Relaxed structures from a DFT study of an O vacancy holding one H in amorphous In-Ga-Zn oxide (In:Ga:Zn = 4:2:3)

They can include metastable forms and reference structures, such as a clean host or a free molecule. Learned potentials proposed many of the starting structures, and made any amorphous part.

A periodic cell (Ga16HIn32O95Zn24, charge +1), relaxed in HSE06:
168
Lattice="12.8314 0 0 0 12.8314 0 0 0 12.8314" pbc="T T T"
Zn 7.326 9.519 0.141
O 4.809 2.654 0.17
O 5.473 10.35 0.293
O 0.756 12.118 0.288
In 6.79 1.777 0.365
O 12.357 4.468 0.352
O 9.68 12.455 0.408
O 2.211 9.165 0.48
O 8.706 2.683 0.61
Zn 4.144 9.008 0.603
O 6.189 5.68 0.682
Zn 8.275 6.142 0.68
Zn 0.556 1.125 0.85
O 7.78 7.938 1.114
In 3.723 1.041 1.204
O 1.937 2.223 1.236
In 1.645 4.255 1.261
O 11.795 7.07 1.317
O 1.898 6.363 1.351
O 5.772 0.381 1.462
In 10.273 1.5 1.469
Zn 5.261 4.124 1.482
Zn 11.373 9.04 1.582
In 1.68 10.79 1.676
O 7.696 10.657 1.771
O 9.021 5.149 2.137
In 11.227 5.063 2.193
Zn 6.327 7.11 2.176
O 4.557 7.827 2.226
O 3.532 11.642 2.185
O 6.62 3.022 2.333
In 5.73 11.252 2.266
In 9.386 11.65 2.361
O 11.293 12.727 2.428
O 3.591 4.408 2.465
Zn 3.446 6.282 2.64
O 0.328 9.37 2.616
Ga 8.467 3.297 2.651
O 10.673 3.099 2.761
In 0.629 7.261 2.811
Zn 8.164 8.933 2.811
O 10.042 9.645 2.926
O 8.664 1.316 3.013
O 0.395 5.057 3.096
O 3.885 1.453 3.312
Zn 5.891 1.427 3.426
O 1.139 11.873 3.467
O 7.613 7.197 3.731
O 6.087 9.645 3.749
O 10.71 6.238 3.943
Ga 12.337 12.616 3.88
Zn 3.379 3.183 4.03
Ga 8.897 5.9 3.986
O 2.525 7.293 4.027
In 4.317 8.585 4.196
O 5.537 12.324 4.156
In 3.349 12.363 4.209
O 8.652 11.738 4.341
O 8.719 4.068 4.391
O 1.54 2.82 4.52
In 0.605 10.04 4.651
Ga 0.324 4.183 4.777
O 2.944 10.137 4.78
Ga 8.402 0.706 4.855
O 0.049 7.871 4.874
Zn 9.973 10.213 4.915
In 10.806 2.959 5.035
O 11.656 11.256 4.993
O 6.909 1.911 5.118
O 12.398 1.082 5.168
O 5.313 7.09 5.26
In 6.742 10.997 5.307
O 9.86 1.251 5.817
Ga 1.245 1.565 5.811
O 4.066 3.724 5.759
In 11.089 7.086 5.773
O 2.216 0.032 5.881
Zn 7.688 3.487 5.902
Zn 5.08 5.313 5.883
O 8.957 6.679 5.981
In 1.663 7.083 5.953
In 7.122 7.761 5.955
O 8.242 9.546 5.957
O 1.252 5.095 6.167
Zn 11.223 12.748 6.426
O 5.169 10.337 6.537
O 7.434 12.67 6.536
O 10.958 9.001 6.56
Ga 3.31 9.935 6.615
O 0.999 10.156 6.717
Zn 6.082 1.417 6.807
O 6.785 4.946 6.768
O 3.256 8.088 6.814
O 9.428 3.666 7.003
H 10.631 4.803 6.962
O 11.235 5.539 7.238
O 4.514 0.55 7.41
In 2.802 4.043 7.385
Zn 8.632 5.475 7.408
O 1.373 2.429 7.475
Ga 12.488 9.27 7.62
Zn 9.376 9.547 7.602
Zn 1.679 11.984 7.586
O 0.379 7.561 7.729
O 4.343 5.523 7.85
O 10.113 11.598 7.774
O 12.612 12.728 7.919
Ga 8.42 12.27 8.036
Ga 4.455 7.353 8.081
O 6.196 7.924 8.057
O 3.173 10.82 8.21
In 5.24 11.552 8.278
O 6.479 2.52 8.463
O 11.715 2.528 8.521
In 12.487 4.443 8.472
In 9.625 2.573 8.708
O 7.267 11.011 8.675
In 6.122 4.544 8.792
O 1.596 5.025 8.936
Ga 3.824 1.278 8.962
Ga 0.449 1.427 8.96
O 2.176 0.44 9.237
O 8.488 0.879 9.186
O 8.212 5.087 9.211
O 9 8.543 9.184
O 11.884 9.907 9.219
Ga 11.559 11.752 9.203
In 1.429 7.058 9.367
O 3.681 3.046 9.457
O 3.333 7.764 9.527
In 6.977 9.183 9.735
O 5.212 0.4 9.906
Zn 3.319 9.678 9.904
Ga 6.841 1.421 10.005
O 5.148 10.339 10.162
O 11.976 5.013 10.428
In 8.871 6.631 10.37
O 0.755 2.452 10.53
Zn 2.076 3.799 10.452
O 12.606 12.709 10.506
O 5.359 5.131 10.636
O 10.282 11.588 10.615
O 9.969 2.8 10.743
O 1.749 10.332 10.705
In 10.258 9.473 10.781
O 7.078 7.493 11.046
In 1.77 12.328 11.116
O 7.037 2.832 11.24
O 0.829 7.385 11.33
O 10.502 7.518 11.272
Zn 4.501 3.634 11.416
O 8.215 10.058 11.395
In 11.888 3.151 11.479
Zn 8.603 11.973 11.619
O 7.031 0.21 11.668
Ga 8.659 3.551 11.747
In 5.251 11.867 11.657
Ga 5.798 6.448 11.821
O 9.057 5.288 12.012
Zn 0.711 9.372 11.975
O 2.634 4.676 12.082
In 11.927 6.318 12.101
O 4.398 7.565 12.147
O 3.467 12.792 12.215
In 2.578 6.789 12.315
In 11.562 12.104 12.303
O 11.707 9.903 12.577
O 11.747 1.502 12.822

A periodic cell (Ga16HIn32O95Zn24, charge +1), relaxed in r2SCAN:
168
Lattice="12.8314 0 0 0 12.8314 0 0 0 12.8314" pbc="T T T"
O 4.806 2.708 0.133
Zn 7.311 9.473 0.181
O 12.417 4.489 0.338
O 5.458 10.319 0.31
O 0.745 12.29 0.272
In 6.771 1.796 0.37
O 2.2 9.342 0.4
O 9.617 12.542 0.455
Zn 0.591 1.395 0.6
Zn 4.084 8.976 0.572
O 8.684 2.752 0.75
O 6.324 5.644 0.755
Zn 8.391 6.191 0.794
O 1.923 6.505 1.039
In 1.759 4.384 1.055
In 3.735 1.071 1.222
O 2.014 2.336 1.163
O 7.828 7.953 1.218
O 5.803 0.433 1.541
Zn 5.254 4.157 1.457
O 11.733 7.093 1.49
In 10.299 1.553 1.569
Zn 11.368 9.126 1.648
In 1.668 10.909 1.63
O 7.703 10.675 1.755
In 11.32 4.969 2.138
O 4.653 7.904 2.231
O 3.55 11.716 2.183
O 9.16 5.147 2.25
Zn 6.379 7.065 2.257
In 5.737 11.262 2.268
O 6.535 3.065 2.435
O 3.58 4.512 2.395
Zn 3.461 6.421 2.356
In 9.388 11.626 2.391
O 11.269 12.682 2.424
O 0.344 9.427 2.589
Ga 8.342 3.326 2.729
In 0.753 7.326 2.708
O 11.046 3.034 2.9
Zn 8.08 8.97 2.935
O 0.495 5.125 2.999
O 10.015 9.615 3.011
O 8.744 1.448 3.15
O 3.894 1.496 3.342
Zn 5.88 1.433 3.506
O 1.159 11.916 3.477
O 6.168 9.65 3.737
O 7.678 7.131 3.82
Ga 12.339 12.632 3.857
Zn 3.445 3.272 3.962
O 2.573 7.284 3.963
Ga 8.961 5.881 4.138
O 10.919 5.989 4.198
In 4.38 8.582 4.22
O 5.567 12.324 4.198
In 3.385 12.365 4.227
O 1.597 2.773 4.391
O 8.641 11.732 4.383
O 8.795 4.038 4.453
Ga 0.524 4.212 4.593
In 0.633 10.059 4.638
H 11.142 5.158 4.673
O 2.97 10.124 4.785
Ga 8.365 0.693 4.949
O 0.079 7.895 4.853
Zn 9.985 10.181 4.98
O 11.674 11.274 4.987
O 12.396 1.121 5.142
In 10.79 2.793 5.066
O 6.93 1.985 5.188
O 5.357 7.106 5.28
In 6.765 10.936 5.359
Ga 1.287 1.548 5.719
O 4.064 3.762 5.736
O 2.232 0.027 5.893
O 9.878 1.116 5.891
Zn 5.067 5.349 5.884
Zn 7.698 3.589 6.008
O 9.172 6.647 6.027
In 1.733 7.144 5.952
O 8.221 9.444 6.029
O 1.275 5.124 6.069
In 11.293 7.186 6.077
In 7.177 7.535 6.193
Zn 11.244 12.656 6.447
O 10.99 9.162 6.616
Ga 3.303 9.941 6.643
O 5.159 10.333 6.562
O 7.399 12.675 6.579
O 6.881 5.188 6.718
O 1.055 10.22 6.712
Zn 6.081 1.478 6.855
O 3.291 8.097 6.902
O 9.458 3.509 6.996
O 1.301 2.471 7.344
O 4.508 0.582 7.397
In 12.534 3.978 7.439
In 2.866 4.055 7.448
Zn 9.329 5.388 7.509
O 11.357 5.735 7.643
Zn 1.679 12.024 7.613
O 0.367 7.68 7.665
Ga 12.559 9.416 7.691
Zn 9.352 9.57 7.663
O 10.074 11.59 7.839
O 4.37 5.512 7.88
O 12.589 12.679 7.926
Ga 8.385 12.278 8.087
O 6.137 7.824 8.217
O 3.164 10.85 8.236
Ga 4.337 7.318 8.294
In 5.23 11.555 8.301
O 6.517 2.629 8.478
O 11.707 2.478 8.668
O 7.253 10.981 8.702
In 9.587 2.581 8.8
In 6.299 4.723 8.755
O 1.282 4.84 8.767
Ga 3.798 1.29 8.946
Ga 0.332 1.327 9.149
O 2.13 0.487 9.23
O 8.407 5.082 9.182
O 9.009 8.537 9.237
Ga 11.495 11.758 9.242
O 8.443 0.872 9.252
In 0.037 6.466 9.285
O 11.86 9.924 9.295
O 3.604 3.067 9.38
O 3.249 7.685 9.731
In 6.941 9.153 9.792
O 5.192 0.44 9.901
Zn 3.197 9.615 9.864
Ga 6.809 1.477 10.029
O 5.081 10.306 10.167
Zn 1.931 3.788 10.291
In 8.948 6.623 10.435
O 12.565 12.764 10.489
O 5.453 5.149 10.634
O 11.793 5.24 10.562
O 1.663 10.399 10.63
O 0.764 2.368 10.721
O 10.249 11.644 10.69
O 9.936 2.8 10.825
In 10.203 9.534 10.87
O 7.147 7.484 11.145
In 1.775 12.356 11.145
O 0.659 7.437 11.182
O 7.073 2.859 11.289
In 11.862 3.281 11.393
Zn 4.439 3.692 11.352
O 10.463 7.611 11.437
O 8.152 10.104 11.434
O 6.977 0.234 11.688
In 2.623 6.817 11.659
In 5.234 11.825 11.653
Zn 8.557 12.016 11.683
O 2.653 4.692 11.843
Ga 8.667 3.584 11.856
Ga 5.877 6.413 11.904
Zn 0.681 9.376 11.902
O 9.114 5.307 12.117
O 3.488 12.815 12.227
In 11.942 6.458 12.298
O 4.427 7.414 12.33
In 11.53 12.194 12.374
O 11.703 9.972 12.65
O 11.674 1.6 12.814

A periodic cell (Ga16HIn32O95Zn24, charge +1), relaxed in HSE06:
168
Lattice="12.8314 0 0 0 12.8314 0 0 0 12.8314" pbc="T T T"
O 4.822 2.712 0.122
Zn 7.303 9.479 0.187
O 5.447 10.332 0.312
O 0.742 12.274 0.28
In 6.777 1.797 0.361
O 12.409 4.494 0.354
O 2.198 9.358 0.424
O 9.64 12.526 0.464
Zn 0.592 1.368 0.623
Zn 4.081 8.972 0.571
O 8.693 2.739 0.731
O 6.314 5.658 0.755
Zn 8.374 6.173 0.81
In 1.765 4.385 1.04
O 1.901 6.492 1.042
O 2.016 2.344 1.134
In 3.745 1.091 1.212
O 7.827 7.954 1.22
O 5.798 0.44 1.523
Zn 5.264 4.154 1.454
O 11.733 7.086 1.478
In 10.294 1.544 1.568
In 1.671 10.908 1.648
Zn 11.375 9.119 1.654
O 7.695 10.693 1.756
In 11.316 4.968 2.143
O 4.646 7.899 2.24
O 3.543 11.724 2.193
O 9.166 5.136 2.256
Zn 6.376 7.075 2.256
In 5.734 11.276 2.262
O 6.554 3.067 2.423
O 3.58 4.519 2.373
Zn 3.436 6.428 2.352
In 9.38 11.627 2.395
O 11.249 12.689 2.451
O 0.348 9.406 2.605
Ga 8.358 3.321 2.734
In 0.744 7.316 2.713
O 11.021 3.035 2.89
Zn 8.078 8.974 2.928
O 0.471 5.136 3.008
O 10.009 9.629 3.003
O 8.739 1.445 3.14
O 3.9 1.5 3.327
Zn 5.887 1.44 3.498
O 1.145 11.887 3.483
O 6.156 9.666 3.731
O 7.681 7.127 3.818
Zn 3.437 3.279 3.946
Ga 12.332 12.61 3.869
O 2.559 7.291 3.966
Ga 8.953 5.877 4.15
O 10.904 5.994 4.208
In 4.383 8.581 4.211
O 5.566 12.326 4.187
In 3.398 12.369 4.218
O 1.585 2.781 4.362
O 8.633 11.737 4.377
O 8.801 4.037 4.458
Ga 0.532 4.223 4.594
In 0.632 10.045 4.642
H 11.124 5.163 4.67
O 2.983 10.114 4.79
Ga 8.374 0.697 4.947
O 0.072 7.889 4.87
In 10.818 2.787 5.046
Zn 9.979 10.182 4.976
O 11.672 11.262 5
O 12.413 1.107 5.138
O 6.936 1.976 5.194
O 5.364 7.138 5.295
In 6.761 10.941 5.35
Ga 1.301 1.559 5.696
O 4.035 3.809 5.715
O 2.252 0.042 5.871
O 9.896 1.127 5.864
Zn 5.077 5.367 5.893
Zn 7.713 3.583 6.015
O 9.165 6.644 6.039
In 1.726 7.152 5.953
O 8.211 9.448 6.032
O 1.264 5.141 6.059
In 11.289 7.168 6.085
In 7.18 7.542 6.204
Zn 11.253 12.662 6.455
O 10.985 9.136 6.618
Ga 3.329 9.93 6.636
O 5.169 10.358 6.567
O 7.415 12.67 6.573
O 6.875 5.181 6.717
O 1.041 10.212 6.703
Zn 6.093 1.46 6.866
O 3.279 8.091 6.91
O 9.443 3.497 7.036
O 1.333 2.498 7.302
O 4.516 0.574 7.422
In 12.555 3.967 7.433
In 2.874 4.065 7.438
Zn 9.337 5.377 7.527
O 11.373 5.714 7.634
Zn 1.684 12.024 7.589
O 0.364 7.672 7.681
Ga 12.553 9.402 7.682
Zn 9.357 9.562 7.661
O 10.071 11.595 7.847
O 4.378 5.511 7.891
O 12.594 12.661 7.942
Ga 8.38 12.27 8.089
O 6.132 7.853 8.212
O 3.161 10.843 8.22
Ga 4.345 7.317 8.291
In 5.218 11.558 8.31
O 6.493 2.631 8.485
O 11.732 2.439 8.616
O 1.286 4.843 8.747
O 7.233 11.005 8.717
In 9.639 2.527 8.792
In 6.308 4.721 8.753
Ga 3.796 1.291 8.959
O 2.126 0.488 9.243
O 8.44 0.878 9.237
Ga 0.322 1.297 9.178
O 8.37 5.167 9.18
Ga 11.498 11.739 9.247
In 0.038 6.452 9.283
O 8.99 8.565 9.251
O 11.855 9.914 9.283
O 3.589 3.065 9.376
O 3.276 7.686 9.738
In 6.934 9.176 9.791
O 5.188 0.456 9.919
Zn 3.199 9.616 9.854
Ga 6.808 1.481 10.024
O 5.079 10.33 10.173
Zn 1.913 3.779 10.271
In 8.901 6.66 10.457
O 12.573 12.743 10.502
O 5.473 5.143 10.637
O 11.86 5.224 10.585
O 1.68 10.399 10.65
O 0.735 2.373 10.715
O 10.263 11.632 10.697
O 9.962 2.844 10.8
In 10.202 9.529 10.872
O 0.671 7.428 11.182
O 7.11 7.52 11.154
In 1.782 12.343 11.155
O 7.095 2.842 11.287
Zn 4.428 3.697 11.337
In 11.869 3.285 11.436
O 10.486 7.597 11.387
O 8.165 10.098 11.444
In 2.622 6.799 11.636
O 6.979 0.225 11.692
In 5.232 11.839 11.66
Zn 8.56 12.004 11.704
Ga 8.677 3.584 11.843
O 2.639 4.691 11.825
Ga 5.862 6.418 11.904
Zn 0.695 9.368 11.914
O 9.078 5.316 12.105
O 3.484 12.816 12.233
In 11.952 6.462 12.292
O 4.4 7.391 12.346
In 11.536 12.178 12.376
O 11.703 9.966 12.649
O 11.675 1.593 12.83

A periodic cell (Ga16HIn32O95Zn24, charge +1), relaxed in r2SCAN:
168
Lattice="12.8314 0 0 0 12.8314 0 0 0 12.8314" pbc="T T T"
O 4.71 2.634 0.093
Zn 7.322 9.43 0.144
In 6.691 1.73 0.289
O 5.488 10.236 0.292
O 0.707 12.156 0.346
O 12.398 4.497 0.354
O 2.213 9.119 0.459
O 9.606 12.465 0.452
O 8.604 2.654 0.642
Zn 4.139 8.944 0.62
O 6.266 5.554 0.725
Zn 8.396 6.077 0.72
O 5.615 0.163 1.08
Zn 0.369 1.13 1.069
O 7.834 7.85 1.086
In 3.627 1.015 1.161
O 1.855 2.189 1.19
In 1.624 4.229 1.257
O 1.923 6.343 1.329
Zn 5.177 4.061 1.414
O 11.805 7.072 1.384
In 10.178 1.538 1.492
Zn 11.388 9.027 1.593
In 1.655 10.781 1.645
O 7.72 10.599 1.763
O 9.177 4.958 2.118
Zn 6.361 7.031 2.163
O 4.601 7.779 2.23
In 5.722 11.221 2.226
O 3.515 11.571 2.188
O 6.437 2.781 2.263
In 11.301 5.067 2.25
In 9.457 11.547 2.351
O 11.305 12.762 2.412
O 11.545 2.909 2.459
O 3.567 4.374 2.458
Zn 3.475 6.255 2.623
O 0.332 9.386 2.618
Ga 8.149 3.406 2.698
In 0.692 7.283 2.807
Zn 8.146 8.925 2.799
O 10.062 9.586 2.965
O 0.436 5.102 3.179
O 3.822 1.437 3.286
O 8.972 1.798 3.27
H 11.534 2.651 3.391
O 1.129 11.89 3.48
Zn 5.769 1.464 3.615
O 7.6 7.304 3.702
O 6.06 9.706 3.741
Ga 12.318 12.622 3.892
Zn 3.385 3.197 4.042
O 10.669 6.051 4.048
O 2.565 7.291 4.021
Ga 8.824 5.981 4.074
O 5.546 12.373 4.087
O 7.799 4.471 4.181
In 4.341 8.593 4.179
In 3.329 12.308 4.19
O 8.651 11.906 4.263
O 1.538 2.804 4.473
In 0.603 10.043 4.672
Ga 0.348 4.18 4.821
O 2.928 10.117 4.819
Ga 8.513 0.834 4.943
O 0.049 7.872 4.863
Zn 9.962 10.123 4.949
O 11.61 11.232 4.955
O 12.428 1.038 5.23
O 6.929 1.935 5.151
O 5.291 7.133 5.313
In 6.772 11.057 5.275
Ga 1.321 1.519 5.753
O 4.08 3.74 5.767
In 11.129 7.043 5.836
Zn 7.48 3.654 5.864
Zn 5.067 5.351 5.914
O 8.94 6.743 5.939
O 8.24 9.585 5.946
O 2.267 12.82 5.907
In 11.075 2.885 5.972
In 1.69 7.108 5.952
O 9.913 1.103 6.094
In 7.1 7.742 6.084
O 1.27 5.116 6.176
O 10.935 9.018 6.548
O 5.205 10.381 6.533
Zn 11.236 12.556 6.457
Ga 3.376 9.954 6.641
O 7.437 12.678 6.553
O 9.202 3.53 6.824
O 0.928 10.237 6.751
Zn 6.14 1.429 6.866
O 6.81 5.182 6.855
O 3.228 8.119 6.916
O 4.543 0.572 7.415
O 1.377 2.413 7.394
In 2.777 4.067 7.427
Zn 9.011 5.434 7.36
O 11.008 5.723 7.413
Ga 12.443 9.298 7.635
Zn 9.348 9.529 7.626
Zn 1.669 11.969 7.625
O 0.376 7.602 7.698
O 10.113 11.499 7.836
O 4.301 5.538 7.882
Ga 8.447 12.268 8.04
O 12.565 12.749 7.954
O 6.159 7.955 8.125
O 11.556 2.68 8.174
Ga 4.427 7.356 8.165
O 3.196 10.83 8.241
In 5.279 11.564 8.323
O 6.547 2.569 8.465
In 12.302 4.651 8.526
In 9.377 2.723 8.734
O 7.305 10.983 8.693
Ga 0.396 1.512 8.797
In 6.214 4.619 8.795
Ga 3.773 1.268 8.949
O 1.492 5.077 8.95
O 2.105 0.463 9.207
O 8.463 0.871 9.187
O 8.413 4.895 9.167
O 9.013 8.477 9.187
In 1.427 7.141 9.35
O 11.887 9.892 9.273
Ga 11.535 11.748 9.261
O 3.587 3.05 9.425
O 3.346 7.775 9.652
In 6.983 9.153 9.787
O 5.154 0.433 9.94
Ga 6.816 1.393 9.999
Zn 3.336 9.724 9.966
O 5.162 10.356 10.214
O 0.557 2.561 10.319
In 8.967 6.532 10.335
Zn 1.972 3.815 10.423
O 11.775 5.033 10.497
O 5.376 5.102 10.628
O 12.542 12.703 10.56
O 9.933 2.702 10.747
O 1.702 10.323 10.681
O 10.244 11.563 10.659
In 10.247 9.445 10.797
O 7.136 7.37 11.002
In 1.688 12.341 11.107
O 7.001 2.827 11.223
Zn 4.419 3.616 11.329
O 0.81 7.392 11.332
O 10.454 7.517 11.39
O 8.204 10.015 11.417
In 11.817 3.157 11.531
O 7.055 0.194 11.589
Zn 8.578 11.939 11.611
Ga 8.638 3.488 11.765
In 5.234 11.885 11.768
Ga 5.88 6.362 11.862
O 2.601 4.644 12.036
O 9.072 5.218 12.017
Zn 0.691 9.368 11.973
In 11.937 6.341 12.152
O 4.474 7.462 12.228
O 3.373 12.745 12.192
In 2.6 6.771 12.261
In 11.521 12.117 12.35
O 11.703 9.894 12.619
O 11.663 1.495 12.819

A periodic cell (Ga16HIn32O95Zn24, charge +1), relaxed in HSE06:
168
Lattice="12.8314 0 0 0 12.8314 0 0 0 12.8314" pbc="T T T"
O 4.725 2.636 0.086
Zn 7.306 9.446 0.143
In 6.697 1.726 0.286
O 5.469 10.249 0.292
O 12.391 4.499 0.356
O 0.706 12.132 0.365
O 2.199 9.125 0.483
O 9.628 12.45 0.46
O 8.616 2.629 0.629
Zn 4.127 8.939 0.612
O 6.242 5.576 0.715
Zn 8.358 6.055 0.729
Zn 0.392 1.114 1.04
O 5.615 0.172 1.087
O 7.823 7.852 1.065
In 3.64 1.035 1.154
O 1.86 2.194 1.191
In 1.612 4.223 1.255
O 1.896 6.328 1.346
Zn 5.18 4.06 1.409
O 11.806 7.064 1.376
In 10.19 1.532 1.492
Zn 11.407 9.025 1.592
In 1.654 10.774 1.667
O 7.708 10.604 1.772
O 9.173 4.946 2.108
In 11.287 5.077 2.25
Zn 6.348 7.061 2.153
O 4.581 7.777 2.234
In 5.711 11.222 2.226
O 3.507 11.567 2.199
O 6.452 2.789 2.251
O 3.561 4.378 2.442
In 9.441 11.556 2.352
O 11.283 12.764 2.439
O 11.504 2.932 2.466
Zn 3.449 6.255 2.635
O 0.34 9.368 2.639
Ga 8.161 3.395 2.701
In 0.678 7.274 2.827
Zn 8.188 8.91 2.759
O 10.069 9.608 2.949
O 0.409 5.108 3.189
O 3.829 1.436 3.275
O 8.957 1.775 3.25
H 11.513 2.676 3.393
O 1.114 11.869 3.492
Zn 5.78 1.463 3.603
O 7.607 7.311 3.678
O 6.022 9.721 3.749
Ga 12.309 12.611 3.904
Zn 3.374 3.199 4.029
O 10.648 6.077 4.036
O 2.55 7.294 4.03
Ga 8.808 5.985 4.079
O 5.544 12.374 4.08
O 7.833 4.452 4.189
In 4.333 8.583 4.178
In 3.336 12.309 4.18
O 8.646 11.901 4.259
O 1.53 2.81 4.474
In 0.601 10.041 4.681
Ga 0.347 4.185 4.827
O 2.937 10.116 4.822
Ga 8.518 0.828 4.937
O 0.044 7.87 4.881
Zn 9.953 10.143 4.942
O 11.608 11.228 4.968
O 12.444 1.023 5.239
O 6.937 1.925 5.154
O 5.315 7.138 5.301
In 6.766 11.064 5.266
Ga 1.329 1.52 5.744
O 4.056 3.768 5.753
In 11.107 7.047 5.821
O 2.29 0.001 5.891
Zn 7.513 3.637 5.871
Zn 5.087 5.352 5.928
O 8.915 6.744 5.938
O 8.237 9.597 5.946
In 11.083 2.883 5.981
In 1.682 7.119 5.96
O 9.929 1.112 6.066
In 7.1 7.776 6.076
O 1.275 5.131 6.166
O 5.226 10.401 6.545
Zn 11.245 12.563 6.473
O 7.455 12.673 6.546
O 10.936 9.003 6.553
Ga 3.411 9.953 6.629
O 0.905 10.246 6.747
Zn 6.149 1.413 6.874
O 9.224 3.526 6.855
O 6.811 5.141 6.868
O 3.251 8.118 6.876
O 4.554 0.563 7.441
O 1.402 2.409 7.387
In 2.773 4.08 7.408
Zn 9.009 5.437 7.364
O 11.012 5.753 7.409
Ga 12.444 9.287 7.636
Zn 9.362 9.537 7.628
Zn 1.678 11.969 7.609
O 0.415 7.615 7.723
O 10.111 11.511 7.846
O 4.304 5.537 7.883
Ga 8.448 12.276 8.044
O 12.562 12.764 7.983
Ga 4.438 7.356 8.135
O 6.162 7.974 8.104
O 11.575 2.707 8.175
O 3.2 10.822 8.22
In 5.275 11.569 8.333
O 6.518 2.561 8.478
In 12.283 4.68 8.525
In 9.408 2.726 8.749
O 7.295 11.012 8.708
Ga 0.423 1.524 8.784
In 6.225 4.603 8.798
O 1.478 5.07 8.931
Ga 3.777 1.268 8.961
O 2.113 0.454 9.209
O 8.465 0.894 9.174
O 8.412 4.921 9.173
O 8.995 8.492 9.192
O 11.875 9.887 9.264
Ga 11.543 11.741 9.278
O 3.571 3.044 9.436
In 1.451 7.118 9.361
O 3.354 7.78 9.605
In 6.982 9.175 9.777
Zn 3.341 9.717 9.941
O 5.154 0.44 9.956
Ga 6.818 1.39 10.003
O 5.163 10.372 10.214
O 0.561 2.518 10.337
Zn 1.946 3.812 10.408
In 8.921 6.554 10.35
O 11.839 5.012 10.512
O 5.397 5.085 10.627
O 12.554 12.649 10.596
O 9.954 2.735 10.747
O 1.732 10.324 10.699
O 10.249 11.549 10.668
In 10.243 9.437 10.793
O 7.096 7.392 10.988
In 1.698 12.331 11.108
O 7.023 2.809 11.229
Zn 4.404 3.611 11.316
O 0.824 7.373 11.332
O 10.471 7.5 11.339
O 8.208 10.005 11.418
In 11.835 3.145 11.538
O 7.052 0.182 11.596
Zn 8.583 11.929 11.626
Ga 8.647 3.487 11.771
Ga 5.853 6.369 11.848
In 5.227 11.894 11.77
O 2.581 4.637 12.032
O 9.034 5.227 12.007
Zn 0.707 9.364 11.973
In 11.934 6.337 12.145
O 4.432 7.448 12.216
O 3.37 12.755 12.198
In 2.576 6.745 12.295
In 11.528 12.09 12.361
O 11.706 9.881 12.613
O 11.669 1.488 12.825
